Relaxed surfaces of CuAl3 (P4/mmm)

Miller indices refer to the conventional cell with roughly a = 2.8 Å, c = 7.4 Å. A slab's termination, or an adsorbate's site, needn't be the most stable one. Unless it was free, the lattice is the bulk crystal's, which may come from another functional.

A (102) slab (12 Al and 4 Cu atoms), relaxed in r2SCAN:
16
Lattice="2.774 0 0 0 9.4032 0 0 0 21.1018" pbc="T T F"
Al 1.387 0.56 7.15
Al 0 3.082 7.196
Al 1.387 5.641 7.272
Cu 0 7.787 7.293
Al 0 1.453 9.442
Al 1.387 8.298 9.372
Al 1.387 3.988 9.509
Cu 0 6.137 9.469
Cu 0 4.486 11.633
Al 1.387 6.635 11.593
Al 1.387 2.324 11.73
Al 0 9.169 11.66
Cu 0 2.836 13.808
Al 1.387 4.982 13.83
Al 0 7.541 13.906
Al 1.387 0.659 13.952

A (102) slab with Cl added as an adsorbate (36 Al, 1 Cl and 12 Cu atoms), relaxed in r2SCAN with the first 24 atoms held:
49
Lattice="8.3221 0 0 0 9.4032 0 0 0 21.1018" pbc="T T F"
Al 1.387 0.56 5.9
Al 4.161 0.56 5.9
Al 6.935 0.56 5.9
Al 0 3.082 5.946
Al 2.774 3.082 5.946
Al 5.548 3.082 5.946
Al 1.387 5.641 6.022
Al 4.161 5.641 6.022
Al 6.935 5.641 6.022
Cu 0 7.787 6.043
Cu 2.774 7.787 6.043
Cu 5.548 7.787 6.043
Al 1.387 8.298 8.122
Al 4.161 8.298 8.122
Al 6.935 8.298 8.122
Al 0 1.453 8.192
Al 2.774 1.453 8.192
Al 5.548 1.453 8.192
Cu 0 6.137 8.219
Cu 2.774 6.137 8.219
Cu 5.548 6.137 8.219
Al 1.387 3.988 8.259
Al 4.161 3.988 8.259
Al 6.935 3.988 8.259
Al 4.161 6.629 10.317
Cu 0 4.491 10.364
Cu 2.746 4.49 10.369
Cu 5.576 4.49 10.369
Al 1.37 6.657 10.351
Al 6.952 6.657 10.351
Al 0 9.122 10.441
Al 2.771 9.181 10.373
Al 5.552 9.181 10.373
Al 1.381 2.303 10.464
Al 4.161 2.333 10.468
Al 6.941 2.303 10.464
Cu 0 2.844 12.546
Cu 2.767 2.84 12.547
Cu 5.555 2.84 12.547
Al 1.385 4.988 12.56
Al 4.161 4.966 12.555
Al 6.937 4.988 12.56
Al 2.774 7.54 12.593
Al 5.548 7.54 12.593
Al 1.393 0.673 12.684
Al 4.161 0.675 12.676
Al 6.929 0.673 12.684
Al 0 7.542 13.032
Cl 0 7.59 15.213

A (102) slab with Cl added as an adsorbate (36 Al, 1 Cl and 12 Cu atoms), relaxed in r2SCAN with the first 24 atoms held:
49
Lattice="8.3221 0 0 0 9.4032 0 0 0 21.1018" pbc="T T F"
Al 1.387 0.56 5.9
Al 4.161 0.56 5.9
Al 6.935 0.56 5.9
Al 0 3.082 5.946
Al 2.774 3.082 5.946
Al 5.548 3.082 5.946
Al 1.387 5.641 6.022
Al 4.161 5.641 6.022
Al 6.935 5.641 6.022
Cu 0 7.787 6.043
Cu 2.774 7.787 6.043
Cu 5.548 7.787 6.043
Al 1.387 8.298 8.122
Al 4.161 8.298 8.122
Al 6.935 8.298 8.122
Al 0 1.453 8.192
Al 2.774 1.453 8.192
Al 5.548 1.453 8.192
Cu 0 6.137 8.219
Cu 2.774 6.137 8.219
Cu 5.548 6.137 8.219
Al 1.387 3.988 8.259
Al 4.161 3.988 8.259
Al 6.935 3.988 8.259
Cu 2.781 4.498 10.349
Cu 8.315 4.498 10.349
Al 4.158 6.647 10.328
Al 6.938 6.647 10.328
Al 1.387 2.329 10.443
Cu 5.548 4.489 10.383
Al 1.387 6.664 10.39
Al 0.008 9.151 10.413
Al 2.766 9.151 10.413
Al 5.548 9.176 10.392
Al 4.159 2.307 10.461
Al 6.937 2.307 10.461
Cu 5.548 2.841 12.548
Cu 2.798 2.854 12.533
Cu 8.298 2.854 12.533
Al 1.387 4.948 12.513
Al 1.387 0.754 12.627
Al 4.149 4.991 12.569
Al 6.947 4.991 12.569
Al 5.548 7.549 12.636
Al 4.151 0.665 12.687
Al 6.945 0.665 12.687
Al 2.797 7.513 12.746
Al 8.3 7.513 12.746
Cl 1.387 7.744 14.763

A (102) slab (36 Al and 12 Cu atoms), relaxed in r2SCAN with the first 24 atoms held:
48
Lattice="8.3221 0 0 0 9.4032 0 0 0 21.1018" pbc="T T F"
Al 1.387 0.56 5.9
Al 4.161 0.56 5.9
Al 6.935 0.56 5.9
Al 0 3.082 5.946
Al 2.774 3.082 5.946
Al 5.548 3.082 5.946
Al 1.387 5.641 6.022
Al 4.161 5.641 6.022
Al 6.935 5.641 6.022
Cu 0 7.787 6.043
Cu 2.774 7.787 6.043
Cu 5.548 7.787 6.043
Al 1.387 8.298 8.122
Al 4.161 8.298 8.122
Al 6.935 8.298 8.122
Al 0 1.453 8.192
Al 2.774 1.453 8.192
Al 5.548 1.453 8.192
Cu 0 6.137 8.219
Cu 2.774 6.137 8.219
Cu 5.548 6.137 8.219
Al 1.387 3.988 8.259
Al 4.161 3.988 8.259
Al 6.935 3.988 8.259
Al 1.388 6.628 10.321
Al 4.161 6.627 10.323
Al 6.934 6.628 10.321
Cu 0 4.477 10.369
Cu 2.773 4.476 10.369
Cu 5.549 4.476 10.369
Al 0 9.17 10.381
Al 2.775 9.17 10.381
Al 5.548 9.17 10.381
Al 1.387 2.305 10.465
Al 4.161 2.307 10.468
Al 6.935 2.305 10.465
Cu 0 2.826 12.547
Cu 2.772 2.822 12.551
Cu 5.55 2.822 12.551
Al 1.388 4.97 12.566
Al 4.161 4.965 12.566
Al 6.935 4.97 12.566
Al 0 7.511 12.615
Al 2.773 7.509 12.614
Al 5.549 7.509 12.614
Al 1.387 0.649 12.677
Al 4.161 0.648 12.677
Al 6.936 0.649 12.677
